Relaxed surfaces of LaYTi2S2O5 (P4/nmm)

Miller indices refer to the conventional cell with roughly a = 3.8 Å, c = 23.3 Å. A slab's termination, or an adsorbate's site, needn't be the most stable one. Unless it was free, the lattice is the bulk crystal's, which may come from another functional.

A (001) slab (2 La, 10 O, 4 S, 4 Ti and 2 Y atoms), relaxed in r2SCAN:
22
Lattice="3.8305 0 0 0 3.8305 0 0 0 36.6563" pbc="T T F"
S 0.958 0.958 7.778
La 2.873 2.873 8.762
O 2.873 0.958 10.434
O 0.958 2.873 10.434
Ti 0.958 0.958 10.889
O 0.958 0.958 12.683
Ti 0.958 0.958 14.48
O 2.873 0.958 14.918
O 0.958 2.873 14.918
Y 2.873 2.873 16.425
S 0.958 0.958 17.296
S 2.873 2.873 19.361
Y 0.958 0.958 20.231
O 2.873 0.958 21.738
O 0.958 2.873 21.738
Ti 2.873 2.873 22.177
O 2.873 2.873 23.973
Ti 2.873 2.873 25.767
O 2.873 0.958 26.222
O 0.958 2.873 26.222
La 0.958 0.958 27.895
S 2.873 2.873 28.878
